Relaxed point defects in KAl5Sb4Te2 (I-4m2)

Each is one defect in a periodic cell, named by the atoms that it adds and removes. Nearby atoms may have rearranged, and its site needn't be the most stable one. Unless it was free, the lattice is the bulk crystal's, which may come from another functional.

Sb in place of one K atom (Al25K4Sb21Te10, charge -3, atomic moments summing to 0.4 μB), loosely relaxed in r2SCAN+rVV10:
60
Lattice="8.6187 -4.3094 0 4.3094 8.6187 0 2.1547 -2.1547 19.7227" pbc="T T T"
Al 4.278 0.002 0.024
Al 8.608 -0.019 0.016
Al 4.297 4.301 0.038
Al 12.885 4.298 0.038
Sb 4.297 -2.174 1.526
Sb 8.572 2.149 1.53
Sb 8.635 -2.159 1.574
Sb 4.229 2.148 1.587
Sb 4.264 6.452 1.584
Al 6.455 -2.136 3.105
Al 6.419 2.13 3.111
Al 10.697 2.067 3.148
Al 6.463 6.549 3.122
Al 2.113 2.125 3.279
Sb 6.389 4.325 4.561
Sb 10.844 4.297 4.562
Sb 6.468 -0.003 4.7
Sb 2.473 -0.044 4.771
Sb 10.475 0.004 4.794
Al 8.787 -4.473 6.039
Al 8.62 4.357 6.005
Al 4.165 4.392 6.071
Al 8.185 -0.051 6.767
Al 5.006 0.049 6.933
Te 8.72 -2.489 7.707
Te 4.177 -2.337 7.721
Te 12.909 2.125 7.72
Te 8.721 2.403 7.687
Te 4.192 2.426 7.767
Sb 6.646 0.002 9.081
K 2.382 -0.034 9.7
K 10.48 0.02 9.703
K 6.446 4.122 9.791
K 10.771 4.494 9.772
Te 12.908 2.147 11.931
Te 4.26 -2.154 11.956
Te 8.641 -2.157 11.973
Te 4.258 2.123 11.961
Te 8.635 2.133 11.957
Al 10.763 -2.169 13.536
Al 6.451 -2.142 13.461
Al 6.441 2.104 13.458
Al 10.76 2.162 13.51
Al 6.439 6.441 13.505
Sb 6.438 4.265 15.029
Sb 10.762 4.327 15.048
Sb 10.752 -4.334 15.083
Sb 6.443 -0.02 15.063
Sb 10.761 0 15.075
Al 8.591 -4.306 16.623
Al 4.289 -0.025 16.629
Al 8.602 -0.007 16.618
Al 12.924 -0.021 16.609
Al 8.592 4.3 16.59
Sb 4.274 -2.185 18.18
Sb 8.598 -2.156 18.184
Sb 4.301 2.141 18.173
Sb 12.914 2.141 18.155
Sb 8.586 2.153 18.16
Al 10.753 2.142 19.707

Sb in place of one K atom (Al25K4Sb21Te10, charge -5, atomic moments summing to 0.2 μB), loosely relaxed in r2SCAN+rVV10:
60
Lattice="8.6187 -4.3094 0 4.3094 8.6187 0 2.1547 -2.1547 19.7227" pbc="T T T"
Al 4.32 4.288 0
Al 12.881 4.32 0.006
Sb 4.324 -2.162 1.513
Sb 8.571 2.149 1.533
Sb 4.274 6.453 1.523
Sb 8.628 -2.135 1.554
Sb 4.254 2.137 1.566
Al 6.469 -2.094 3.128
Al 10.731 2.047 3.105
Al 6.42 2.087 3.137
Al 6.458 6.557 3.067
Al 2.124 2.144 3.236
Sb 6.389 4.326 4.51
Sb 10.856 4.294 4.511
Sb 2.462 -0.04 4.708
Sb 6.451 -0.007 4.806
Sb 10.464 0.007 4.754
Al 8.627 4.335 5.944
Al 8.795 -4.454 5.998
Al 4.156 4.391 6.022
Al 7.978 -0.038 7.063
Al 5.11 0.021 7.176
Te 8.731 -2.505 7.706
Te 4.119 -2.377 7.671
Te 12.908 2.134 7.674
Te 4.195 2.443 7.744
Te 8.744 2.425 7.668
Sb 6.572 -0.043 9.401
K 2.381 -0.054 9.742
K 10.514 0.026 9.741
K 6.469 3.989 9.839
K 10.737 4.616 9.796
Te 12.91 2.151 11.932
Te 4.222 -2.161 11.967
Te 8.671 -2.165 11.979
Te 4.213 2.116 11.969
Te 8.678 2.126 11.964
Al 6.451 -2.125 13.409
Al 6.442 2.1 13.395
Al 10.757 -2.169 13.549
Al 10.773 2.178 13.508
Al 6.425 6.435 13.495
Sb 6.444 -0.009 15.045
Sb 6.438 4.251 15.017
Sb 10.768 4.351 15.044
Sb 10.752 -4.341 15.099
Sb 10.772 0.008 15.089
Al 8.585 -4.3 16.613
Al 4.303 -0.028 16.608
Al 8.595 0.002 16.586
Al 12.94 -0.028 16.595
Al 8.591 4.303 16.559
Sb 12.908 2.139 18.143
Sb 8.607 2.156 18.137
Sb 4.274 -2.186 18.164
Sb 8.604 -2.145 18.162
Sb 4.313 2.134 18.162
Al 6.439 -2.15 19.709
Al 10.767 -2.157 19.709
Al 10.76 2.146 19.701

K in place of one Te atom (Al25K6Sb20Te9, charge +1, atomic moments summing to 0.7 μB), relaxed in r2SCAN+rVV10:
60
Lattice="8.6187 -4.3094 0 4.3094 8.6187 0 2.1547 -2.1547 19.7227" pbc="T T T"
Al 4.286 0.004 0.032
Al 4.283 4.318 0.001
Al 8.602 4.302 0.005
Sb 4.295 -2.173 1.564
Sb 8.588 -2.159 1.551
Sb 8.574 2.145 1.554
Sb 4.276 2.178 1.568
Sb 4.313 6.475 1.55
Al 6.45 -2.155 3.102
Al 2.115 2.153 3.099
Al 6.432 2.165 3.134
Al 10.754 2.154 3.079
Al 6.453 6.453 3.132
Sb 2.167 -0.004 4.692
Sb 6.4 0.002 4.692
Sb 10.787 0.015 4.675
Sb 10.72 4.292 4.676
Sb 6.444 4.309 4.75
Al 8.594 1.331 5.423
Al 12.909 2.972 5.418
Al 4.285 -0.004 6.268
Al 4.272 4.313 6.294
Al 8.615 4.299 6.293
K 8.589 -2.155 6.708
Te 4.613 -2.132 7.838
Te 3.975 2.125 7.839
Te 12.96 2.117 7.919
Te 8.557 2.197 7.925
K 2.226 -0.14 10.05
K 6.366 0.14 10.046
K 10.697 4.204 10.044
K 6.434 4.311 9.952
K 10.801 0.102 10.056
Te 8.595 -2.155 11.827
Te 4.279 -2.185 11.974
Te 4.291 2.18 11.969
Te 8.584 2.159 11.998
Te 12.909 2.159 12
Al 6.453 -2.16 13.495
Al 10.737 -2.155 13.494
Al 6.431 2.166 13.569
Al 10.746 2.154 13.566
Al 6.447 6.456 13.568
Sb 10.737 -4.293 15.061
Sb 6.458 -0.016 15.057
Sb 10.725 -0.02 15.064
Sb 6.441 4.312 15.105
Sb 10.761 4.324 15.068
Al 8.595 -4.308 16.633
Al 4.292 0.004 16.603
Al 8.59 -0.001 16.642
Al 12.886 -0.01 16.624
Al 8.608 4.321 16.638
Sb 8.586 -2.159 18.186
Sb 4.3 -2.136 18.174
Sb 4.286 2.147 18.169
Sb 12.903 2.148 18.167
Sb 8.6 2.16 18.18
Al 10.745 -2.154 19.72
Al 15.068 2.15 19.711

K in place of one Te atom (Al25K6Sb20Te9, charge +3), relaxed in r2SCAN+rVV10:
60
Lattice="8.6187 -4.3094 0 4.3094 8.6187 0 2.1547 -2.1547 19.7227" pbc="T T T"
Al 4.287 0.005 0.002
Sb 8.591 -2.159 1.493
Sb 8.557 2.149 1.505
Sb 4.323 6.463 1.506
Sb 4.308 -2.165 1.566
Sb 4.261 2.175 1.559
Al 10.749 2.141 2.955
Al 6.494 -2.15 3.056
Al 2.079 2.154 3.051
Al 6.424 2.209 3.062
Al 6.456 6.427 3.071
Sb 2.205 -0.01 4.649
Sb 6.395 0.029 4.644
Sb 10.797 0.02 4.632
Sb 10.723 4.272 4.615
Sb 6.451 4.317 4.729
Al 8.6 0.954 5.672
Al 12.938 3.358 5.67
Al 4.303 0.012 6.288
Al 4.283 4.218 6.279
Al 8.626 4.398 6.27
K 8.46 -2.154 6.991
Te 4.63 -2.118 7.843
Te 3.961 2.124 7.852
Te 12.967 2.064 7.873
Te 8.571 2.247 7.87
K 6.444 4.301 10.074
K 2.225 -0.119 10.168
K 6.35 0.117 10.187
K 10.801 0.081 10.164
K 10.697 4.219 10.195
Te 8.593 -2.157 11.821
Te 4.283 -2.186 11.978
Te 8.581 2.146 11.983
Te 4.282 2.185 11.976
Te 12.914 2.154 11.982
Al 6.458 -2.16 13.498
Al 10.729 -2.159 13.496
Al 10.747 2.147 13.551
Al 6.427 2.169 13.56
Al 6.447 6.456 13.561
Sb 6.452 -0.011 15.043
Sb 10.736 -4.298 15.054
Sb 10.726 -0.022 15.052
Sb 6.44 4.314 15.091
Sb 10.762 4.316 15.05
Al 8.592 -4.31 16.608
Al 4.291 0 16.582
Al 8.587 -0.001 16.611
Al 12.886 -0.007 16.596
Al 8.61 4.319 16.608
Sb 12.9 2.148 18.148
Sb 4.292 2.15 18.143
Sb 8.576 -2.158 18.161
Sb 4.306 -2.144 18.156
Sb 8.608 2.158 18.154
Al 10.745 -2.154 19.657
Al 6.444 2.15 19.674
Al 15.066 2.145 19.659
Al 10.758 2.165 19.69

K in place of one Te atom (Al25K6Sb20Te9, charge -1), relaxed in r2SCAN+rVV10:
60
Lattice="8.6187 -4.3094 0 4.3094 8.6187 0 2.1547 -2.1547 19.7227" pbc="T T T"
Al 4.273 0.008 0.014
Al 8.6 4.32 0
Sb 8.59 -2.158 1.535
Sb 8.616 2.155 1.523
Sb 4.268 6.458 1.53
Sb 4.275 -2.151 1.555
Sb 4.229 2.169 1.552
Al 6.435 2.166 3.043
Al 6.442 -2.17 3.117
Al 10.747 2.11 3.141
Al 6.408 6.497 3.114
Al 2.088 2.149 3.175
Sb 6.452 0.038 4.583
Sb 6.403 4.304 4.609
Sb 10.799 4.28 4.646
Sb 1.961 -0.022 4.715
Sb 10.58 -0.011 4.731
Al 4.253 -0.03 6.048
Al 4.218 4.217 6.13
Al 8.603 4.344 6.117
Al 8.47 -4.203 6.528
Al 8.39 -0.133 6.468
Te 4.494 -2.112 7.67
Te 4.306 2.046 7.714
Te 8.607 2.318 7.737
Te 12.984 1.927 7.751
K 9.7 -2.076 8.599
K 10.788 4.282 9.639
K 6.493 0.122 9.707
K 6.493 4.246 9.667
K 2.317 -0.508 9.795
K 10.956 0.444 10.042
Te 4.322 -2.209 11.935
Te 8.613 -2.13 11.858
Te 4.294 2.17 11.862
Te 8.611 2.197 11.943
Te 12.952 2.241 12.005
Al 10.783 -2.15 13.449
Al 6.464 -2.151 13.477
Al 6.439 2.173 13.476
Al 10.755 2.193 13.533
Al 6.496 6.471 13.541
Sb 10.774 -4.277 15.041
Sb 6.454 0.01 15.012
Sb 10.751 -0.003 15.015
Sb 6.444 4.305 15.051
Sb 10.764 4.34 15.065
Al 8.615 -4.293 16.611
Al 4.309 0.014 16.6
Al 8.602 0.001 16.591
Al 12.895 0.009 16.596
Al 8.598 4.314 16.618
Sb 4.281 -2.143 18.15
Sb 4.286 2.168 18.139
Sb 12.903 2.165 18.141
Sb 8.587 -2.142 18.158
Sb 8.601 2.148 18.151
Al 10.75 -2.157 19.716
Al 6.431 2.155 19.715
Al 15.051 2.154 19.72

K in place of one Te atom (Al25K6Sb20Te9, charge +2, atomic moments summing to 0.3 μB), loosely relaxed in r2SCAN+rVV10:
60
Lattice="8.6187 -4.3094 0 4.3094 8.6187 0 2.1547 -2.1547 19.7227" pbc="T T T"
Al 4.294 0.015 0.014
Sb 8.607 -2.142 1.521
Sb 8.566 2.153 1.519
Sb 4.316 6.49 1.525
Sb 4.301 -2.157 1.557
Sb 4.266 2.189 1.562
Al 10.746 2.193 3.009
Al 6.478 -2.169 3.064
Al 2.103 2.134 3.09
Al 6.429 2.219 3.084
Al 6.458 6.476 3.1
Sb 10.717 4.296 4.647
Sb 2.154 -0.008 4.694
Sb 6.386 0.022 4.653
Sb 10.816 0.039 4.652
Sb 6.422 4.343 4.734
Al 12.897 2.866 5.34
Al 8.596 0.897 5.713
Al 8.609 4.417 6.245
Al 4.274 0.013 6.273
Al 4.28 4.279 6.345
K 8.545 -2.471 6.797
Te 4.615 -2.107 7.837
Te 3.982 2.113 7.86
Te 12.952 2.117 7.89
Te 8.527 2.277 7.861
K 6.42 4.333 10.006
K 2.215 -0.124 10.137
K 6.355 0.128 10.131
K 10.805 0.1 10.107
K 10.705 4.224 10.145
Te 8.597 -2.146 11.837
Te 4.292 -2.18 11.989
Te 4.284 2.198 11.99
Te 8.585 2.162 11.976
Te 12.915 2.165 11.999
Al 6.47 -2.143 13.509
Al 10.726 -2.141 13.509
Al 6.438 2.18 13.563
Al 10.745 2.16 13.559
Al 6.452 6.47 13.574
Sb 10.748 -4.281 15.065
Sb 6.452 0.005 15.057
Sb 10.735 -0.004 15.068
Sb 6.451 4.322 15.097
Sb 10.763 4.329 15.058
Al 8.596 -4.299 16.616
Al 4.295 0.018 16.606
Al 8.592 0.017 16.626
Al 12.898 0.009 16.611
Al 8.617 4.334 16.624
Sb 4.309 -2.129 18.167
Sb 8.582 -2.146 18.163
Sb 4.288 2.17 18.16
Sb 8.607 2.176 18.168
Sb 12.905 2.163 18.158
Al 10.761 -6.451 19.682
Al 10.74 -2.145 19.684
Al 6.443 2.176 19.7
Al 10.761 2.169 19.706

K in place of one Sb atom (Al25K6Sb19Te10, charge +2), loosely relaxed in r2SCAN+rVV10:
60
Lattice="8.6187 -4.3094 0 4.3094 8.6187 0 2.1547 -2.1547 19.7227" pbc="T T T"
Al 8.587 0.005 0.033
Al 8.586 4.313 0.034
Al 8.596 -4.3 0.05
Al 4.299 -0.089 0.095
Al 4.281 4.397 0.096
Sb 4.298 2.155 1.529
Sb 4.279 -2.208 1.633
Sb 8.577 -2.143 1.567
Sb 8.618 2.16 1.56
Sb 4.299 6.518 1.631
Al 6.451 -2.162 3.145
Al 2.147 2.161 3.08
Al 6.445 2.164 3.089
Al 10.749 2.176 3.141
Al 6.445 6.467 3.172
Sb 6.455 0.018 4.643
Sb 10.769 -0.004 4.638
Sb 2.154 0.031 4.654
Sb 6.444 4.293 4.669
Sb 10.774 4.315 4.693
Al 8.636 -4.292 6.195
Al 4.307 0.03 6.176
Al 8.616 -0.004 6.162
Al 4.288 4.297 6.189
Al 8.603 4.315 6.184
Te 4.304 -2.127 7.743
Te 8.64 -2.134 7.767
Te 8.613 2.142 7.75
Te 4.289 2.158 7.784
Te 12.943 2.155 7.76
K 6.476 4.347 9.531
K 10.768 4.278 9.465
K 6.46 -0.005 9.616
K 2.134 -0.001 9.721
K 10.797 0.039 9.709
Te 4.342 -2.303 11.934
Te 8.633 -2.168 11.94
Te 4.272 2.232 11.953
Te 8.544 2.153 11.996
Te 12.83 2.225 12.13
Al 6.555 -3.323 12.972
Al 6.415 3.152 13.072
Al 10.752 -2.148 13.658
K 6.348 -0.094 13.684
Al 10.68 2.089 13.734
Al 6.467 6.518 13.653
Sb 10.298 -0.052 15.233
Sb 2.573 0.026 15.188
Sb 10.846 4.244 15.311
Sb 6.305 4.408 15.296
Al 8.89 -4.312 16.685
Al 12.595 -0.01 16.709
Al 4.969 0.013 16.806
Al 7.883 -0.01 16.795
Al 8.575 4.328 16.756
Sb 8.575 -2.163 18.21
Sb 4.32 -2.127 18.247
Sb 8.551 2.14 18.224
Sb 4.303 2.157 18.229
Sb 12.907 2.156 18.204

K in place of one Sb atom (Al25K6Sb19Te10, charge +4), relaxed in r2SCAN+rVV10:
60
Lattice="8.6187 -4.3094 0 4.3094 8.6187 0 2.1547 -2.1547 19.7227" pbc="T T T"
Al 4.303 0.015 0.13
Al 8.605 0.005 0.125
Al 4.286 4.295 0.13
Al 8.628 4.345 0.089
Al 12.89 4.268 0.091
Sb 8.61 -2.18 1.584
Sb 4.297 -2.144 1.616
Sb 4.296 2.156 1.621
Sb 8.6 2.183 1.593
Sb 4.291 6.45 1.623
Al 6.463 -2.153 3.154
Al 2.133 2.151 3.157
Al 6.46 2.163 3.164
Al 10.749 2.16 3.162
Al 6.452 6.463 3.164
Sb 2.147 0.002 4.669
Sb 6.462 0.003 4.667
Sb 10.753 -0.002 4.665
Sb 6.459 4.313 4.678
Sb 10.768 4.316 4.673
Al 8.616 -4.3 6.189
Al 4.305 0.012 6.184
Al 8.609 -0.001 6.196
Al 4.291 4.304 6.18
Al 8.615 4.319 6.194
Te 4.309 -2.133 7.75
Te 12.916 2.153 7.736
Te 8.617 -2.151 7.76
Te 4.294 2.159 7.752
Te 8.608 2.153 7.753
K 10.765 4.279 9.452
K 6.457 4.353 9.462
K 2.108 0.004 9.579
K 6.453 0.008 9.574
K 10.799 0.003 9.578
Te 4.321 -2.13 11.937
Te 4.299 2.043 11.937
Te 8.578 2.125 11.932
Te 12.9 2.162 11.934
Te 8.569 -2.008 11.952
Al 6.48 -3.046 12.99
Al 6.422 2.989 13.004
Al 10.743 -2.158 13.511
Al 10.765 2.192 13.519
Al 6.425 6.41 13.506
K 6.264 -0.043 14.54
Sb 10.796 -4.332 15.001
Sb 10.697 0.008 15.004
Sb 6.403 4.348 15.182
Sb 10.783 4.256 15.194
Al 12.806 0.034 16.647
Al 8.691 -4.353 16.652
Al 8.59 4.303 16.653
Al 9.069 -0.01 17.048
Al 3.756 0.005 17.09
Sb 8.589 -2.242 18.237
Sb 12.914 2.147 18.211
Sb 4.311 2.239 18.236
Sb 4.322 -2.222 18.254
Sb 8.576 2.214 18.256

K in place of one Sb atom (Al25K6Sb19Te10, charge -2), loosely relaxed in r2SCAN+rVV10:
60
Lattice="8.6187 -4.3094 0 4.3094 8.6187 0 2.1547 -2.1547 19.7227" pbc="T T T"
Al 12.897 4.264 0.024
Sb 8.545 6.352 1.428
Sb 4.292 2.11 1.494
Sb 8.54 2.141 1.52
Sb 8.576 -2.191 1.556
Sb 4.292 6.401 1.551
Al 6.379 -2.236 3.031
Al 10.721 2.106 3.043
Al 2.14 2.11 3.059
Al 6.405 2.128 3.085
Al 6.453 6.416 3.076
Sb 6.407 -0.063 4.601
Sb 2.111 -0.041 4.632
Sb 10.722 -0.043 4.623
Sb 10.734 4.248 4.618
Sb 6.416 4.268 4.659
Al 8.566 -4.362 6.188
Al 4.267 -0.056 6.163
Al 8.559 -0.042 6.169
Al 8.592 4.244 6.176
Al 4.246 4.294 6.194
Te 4.272 -2.212 7.692
Te 4.217 2.108 7.745
Te 8.541 -2.189 7.762
Te 8.586 2.089 7.764
Te 12.845 2.126 7.78
K 6.293 4.147 9.785
K 6.429 -0.073 9.852
K 1.956 0.156 9.895
K 10.747 0.018 10.075
K 10.728 4.503 10.253
Te 3.749 -2.206 11.416
Te 8.7 2.249 12.013
Te 12.796 2.194 11.951
Te 4.688 1.996 12.066
Te 8.825 -2.034 12.308
Al 6.384 6.595 13.382
Al 11.159 -2.082 13.552
Al 10.79 2.284 13.642
K 5.572 -1.068 13.689
Al 6.76 2.195 13.826
Sb 10.967 -4.253 15.125
Sb 6.591 -4.06 15.067
Al 8.487 -1.4 15.134
Sb 10.875 0.029 15.09
Sb 6.533 4.531 15.054
Al 7.009 0.571 15.873
Al 13.015 -0.009 16.629
Al 8.709 4.381 16.605
Al 8.695 -4.319 16.671
Al 4.582 0.065 16.735
Sb 8.44 2.008 17.849
Sb 8.637 -2.048 18.06
Sb 4.28 -2.138 18.222
Sb 12.913 2.126 18.189
Sb 4.232 2.198 18.256
Al 10.603 2.028 19.514
Al 6.503 -2.216 19.639
Al 6.472 2.138 19.648
Al 10.658 -2.189 19.716

K in place of one Sb atom (Al25K6Sb19Te10, charge -4), relaxed in r2SCAN+rVV10:
60
Lattice="8.6187 -4.3094 0 4.3094 8.6187 0 2.1547 -2.1547 19.7227" pbc="T T T"
Sb 8.533 -2.154 1.5
Sb 4.226 2.135 1.531
Sb 8.542 2.18 1.488
Sb 8.533 6.393 1.519
Sb 4.229 6.484 1.543
Al 6.39 -2.182 3.053
Al 2.063 2.154 3.063
Al 6.396 2.171 3.054
Al 10.679 2.164 3.059
Al 6.391 6.467 3.071
Sb 2.06 0.002 4.638
Sb 6.411 -0.005 4.604
Sb 10.686 0.007 4.628
Sb 6.39 4.314 4.644
Sb 10.707 4.303 4.652
Al 4.246 -0.01 6.133
Al 8.54 -4.325 6.218
Al 8.546 0.007 6.196
Al 4.228 4.322 6.17
Al 8.552 4.314 6.192
Te 4.243 -2.145 7.72
Te 4.232 2.148 7.683
Te 8.546 -2.152 7.782
Te 12.834 2.144 7.79
Te 8.575 2.157 7.779
K 6.409 -0.053 9.854
K 6.34 4.222 9.941
K 2.006 0.055 9.974
K 10.755 0.006 10.083
K 10.755 4.385 10.424
Te 3.965 -2.256 11.593
Te 4.313 2.124 11.615
Te 8.628 2.063 11.965
Te 12.893 2.163 12.043
Te 8.711 -2.109 12.109
Al 11.085 -2.185 13.393
K 5.807 -0.264 13.419
Al 6.524 6.47 13.493
Al 10.771 2.067 13.623
Al 8.016 2.203 14.628
Al 8.337 -1.931 14.871
Sb 6.352 4.304 15.015
Sb 10.679 4.376 14.975
Sb 10.739 -0.175 15.079
Sb 2.491 -0.007 15.091
Al 7.393 0.132 16.165
Al 8.675 -4.129 16.405
Al 12.881 -0.021 16.612
Al 8.54 4.302 16.593
Al 4.747 0.026 16.678
Sb 8.449 2.031 18.037
Sb 12.87 2.261 18.037
Sb 8.485 -1.994 18.074
Sb 4.261 -2.167 18.192
Sb 4.213 2.16 18.225
Al 10.654 2.134 19.54
Al 10.594 -2.139 19.641
Al 14.984 2.151 19.641
Al 6.436 -2.215 19.696
Al 6.407 2.174 19.702

K in place of one Sb atom (Al25K6Sb19Te10, charge +1, atomic moments summing to 0.4 μB), relaxed in r2SCAN+rVV10:
60
Lattice="8.6187 -4.3094 0 4.3094 8.6187 0 2.1547 -2.1547 19.7227" pbc="T T T"
Al 8.591 -4.258 0.028
Al 8.577 0.034 0.019
Al 8.576 4.341 0.011
Al 4.293 -0.058 0.096
Al 4.294 4.428 0.086
Sb 4.296 2.186 1.532
Sb 4.269 -2.189 1.631
Sb 8.565 -2.112 1.568
Sb 8.612 2.189 1.553
Sb 4.294 6.554 1.622
Al 6.438 -2.157 3.149
Al 2.138 2.186 3.075
Al 6.441 2.171 3.085
Al 10.745 2.193 3.133
Al 6.435 6.482 3.168
Sb 2.148 0.049 4.649
Sb 6.442 0.026 4.646
Sb 10.761 0.015 4.645
Sb 6.419 4.3 4.663
Sb 10.762 4.319 4.708
Al 8.637 -4.299 6.201
Al 4.294 0.04 6.183
Al 8.602 -0.004 6.165
Al 4.276 4.291 6.21
Al 8.572 4.306 6.185
Te 4.268 -2.127 7.723
Te 8.649 -2.132 7.754
Te 8.577 2.131 7.764
Te 12.946 2.145 7.774
Te 4.275 2.155 7.805
K 10.737 4.287 9.332
K 6.445 -0.07 9.71
K 6.457 4.316 9.655
K 2.179 -0.074 9.827
K 10.794 0.035 9.823
Te 4.193 -2.386 11.869
Te 8.819 -2.201 11.861
Te 4.37 2.188 12.042
Te 8.581 2.076 12.107
Te 12.73 2.313 12.2
Al 6.729 -3.804 12.572
Al 6.488 2.977 13.254
Al 10.777 -2.105 13.642
Al 6.499 6.587 13.574
K 6.4 -0.512 13.655
Al 10.647 2.136 13.881
Sb 2.541 0.068 15.188
Sb 10.829 4.46 15.206
Sb 10.324 -0.052 15.294
Sb 6.308 4.515 15.291
Al 8.823 -4.265 16.638
Al 12.632 0.013 16.731
Al 8.597 4.405 16.708
Al 7.879 0.037 16.787
Al 4.94 0.061 16.76
Sb 4.325 -2.075 18.244
Sb 8.557 -2.128 18.213
Sb 4.311 2.176 18.243
Sb 8.549 2.207 18.192
Sb 12.898 2.207 18.193

K in place of one Sb atom (Al25K6Sb19Te10, charge +3, atomic moments summing to 0.4 μB), loosely relaxed in r2SCAN+rVV10:
60
Lattice="8.6187 -4.3094 0 4.3094 8.6187 0 2.1547 -2.1547 19.7227" pbc="T T T"
Al 4.297 0.026 0.127
Al 8.606 0.003 0.101
Al 4.282 4.32 0.119
Al 8.62 4.336 0.079
Al 12.877 4.304 0.081
Sb 8.597 -2.164 1.596
Sb 4.293 -2.146 1.614
Sb 4.29 2.173 1.622
Sb 8.605 2.173 1.589
Sb 4.29 6.476 1.617
Al 6.448 -2.157 3.163
Al 2.129 2.159 3.159
Al 6.458 2.159 3.156
Al 10.751 2.156 3.161
Al 6.45 6.463 3.163
Sb 2.151 0.004 4.673
Sb 6.45 0.006 4.673
Sb 10.755 0 4.681
Sb 6.451 4.306 4.682
Sb 10.761 4.306 4.687
Al 8.62 -4.31 6.197
Al 4.3 0.011 6.208
Al 8.6 -0.012 6.202
Al 4.291 4.281 6.206
Al 8.603 4.305 6.21
Te 12.938 2.137 7.741
Te 8.621 -2.159 7.755
Te 4.299 -2.145 7.752
Te 4.287 2.145 7.791
Te 8.58 2.133 7.764
K 10.768 4.22 9.395
K 6.467 4.346 9.59
K 2.098 -0.02 9.694
K 6.435 -0.039 9.664
K 10.78 -0.01 9.685
Te 4.238 -2.153 11.887
Te 8.634 -2.092 11.907
Te 4.321 2.029 12.007
Te 8.546 2.101 12.004
Te 12.885 2.175 11.972
Al 6.453 -3.43 12.645
Al 6.417 2.924 13.134
Al 10.72 -2.078 13.509
Al 10.765 2.383 13.533
Al 6.432 6.514 13.489
K 6.443 -0.42 14.204
Sb 10.789 -4.249 15.021
Sb 10.701 0.123 14.975
Sb 6.404 4.467 15.202
Sb 10.788 4.478 15.193
Al 12.797 0.056 16.64
Al 8.67 -4.327 16.658
Al 8.608 4.329 16.651
Al 3.812 0.022 17.046
Al 9.121 0.019 17.045
Sb 8.584 -2.211 18.242
Sb 12.903 2.168 18.213
Sb 4.313 2.256 18.227
Sb 4.315 -2.199 18.265
Sb 8.572 2.236 18.255

K in place of one Sb atom (Al25K6Sb19Te10, charge -1, atomic moments summing to 0.4 μB), loosely relaxed in r2SCAN+rVV10:
60
Lattice="8.6187 -4.3094 0 4.3094 8.6187 0 2.1547 -2.1547 19.7227" pbc="T T T"
Al 12.863 4.297 0.048
Sb 8.535 6.385 1.449
Sb 8.527 -2.116 1.513
Sb 4.272 2.139 1.504
Sb 8.533 2.176 1.536
Sb 4.266 6.431 1.561
Al 6.368 -2.2 3.048
Al 2.092 2.16 3.037
Al 10.707 2.128 3.07
Al 6.387 2.153 3.094
Al 6.428 6.446 3.081
Sb 2.072 0.005 4.606
Sb 6.391 -0.031 4.613
Sb 10.698 -0.023 4.635
Sb 10.713 4.28 4.626
Sb 6.391 4.295 4.658
Al 4.229 -0.024 6.144
Al 8.548 -4.338 6.188
Al 8.54 -0.028 6.187
Al 4.225 4.306 6.198
Al 8.563 4.273 6.175
Te 4.225 -2.175 7.683
Te 4.187 2.121 7.75
Te 8.536 -2.181 7.781
Te 8.562 2.117 7.771
Te 12.824 2.145 7.773
K 6.27 4.14 9.741
K 6.383 -0.109 9.754
K 1.988 0.053 9.844
K 10.731 0.004 9.997
K 10.688 4.378 10.077
Te 3.794 -2.309 11.431
Te 12.822 2.161 11.953
Te 4.79 1.933 12.11
Te 8.724 2.168 12.076
Te 8.898 -2.073 12.296
Al 6.419 6.5 13.37
Al 11.239 -2.126 13.545
Al 10.838 2.287 13.648
K 5.6 -1.081 13.668
Al 6.821 2.137 13.873
Al 8.596 -1.391 14.973
Sb 11.006 -4.309 15.108
Sb 6.613 -4.048 15.059
Sb 10.949 0.011 15.063
Sb 6.562 4.459 15.118
Al 7.092 0.421 16.084
Al 8.719 -4.293 16.64
Al 8.756 4.387 16.632
Al 13.025 -0.005 16.683
Al 4.572 0.04 16.769
Sb 8.463 2.044 17.904
Sb 8.545 -1.989 17.997
Sb 4.249 -2.147 18.248
Sb 12.903 2.166 18.188
Sb 4.219 2.191 18.263
Al 10.62 2.067 19.558
Al 6.459 -2.187 19.667
Al 10.612 -2.097 19.673
Al 6.456 2.165 19.673

K in place of one Sb atom (Al25K6Sb19Te10, charge -3, atomic moments summing to 0.3 μB), loosely relaxed in r2SCAN+rVV10:
60
Lattice="8.6187 -4.3094 0 4.3094 8.6187 0 2.1547 -2.1547 19.7227" pbc="T T T"
Sb 8.524 6.337 1.444
Sb 8.569 -2.197 1.548
Sb 4.26 2.114 1.509
Sb 8.54 2.137 1.508
Sb 4.272 6.416 1.542
Al 6.369 -2.236 3.023
Al 10.708 2.113 3.041
Al 2.117 2.111 3.07
Al 6.396 2.132 3.068
Al 6.427 6.411 3.074
Sb 6.392 -0.057 4.591
Sb 2.096 -0.046 4.638
Sb 10.709 -0.035 4.627
Sb 10.719 4.252 4.622
Sb 6.398 4.264 4.662
Al 8.552 -4.358 6.189
Al 4.258 -0.059 6.164
Al 8.542 -0.043 6.162
Al 4.233 4.289 6.2
Al 8.577 4.251 6.178
Te 4.277 -2.208 7.702
Te 8.544 -2.187 7.753
Te 4.224 2.103 7.752
Te 8.58 2.09 7.757
Te 12.847 2.127 7.784
K 6.296 4.135 9.832
K 6.476 -0.07 9.909
K 1.979 0.166 9.916
K 10.781 0.048 10.089
K 10.76 4.507 10.329
Te 3.763 -2.212 11.412
Te 8.696 2.239 12.01
Te 12.816 2.191 11.98
Te 8.865 -2.032 12.143
Te 4.69 2.021 12.099
Al 6.42 6.591 13.406
Al 11.103 -2.063 13.558
K 5.672 -1.048 13.622
Al 10.781 2.251 13.661
Al 6.773 2.164 13.878
Sb 6.538 -4.07 15.031
Sb 11.012 -4.249 15.108
Sb 10.83 0.036 15.14
Sb 6.532 4.52 15.07
Al 8.529 -1.591 15.164
Al 7.118 0.473 15.884
Al 8.707 -4.202 16.585
Al 13.001 0.025 16.621
Al 8.702 4.368 16.611
Al 4.651 0.057 16.695
Sb 8.416 2.02 17.881
Sb 8.597 -1.988 18.095
Sb 12.897 2.202 18.141
Sb 4.282 -2.133 18.216
Sb 4.227 2.196 18.225
Al 10.605 2.03 19.493
Al 6.486 -2.225 19.668
Al 10.649 -2.198 19.695
Al 6.443 2.14 19.654
Al 15.029 2.115 19.708
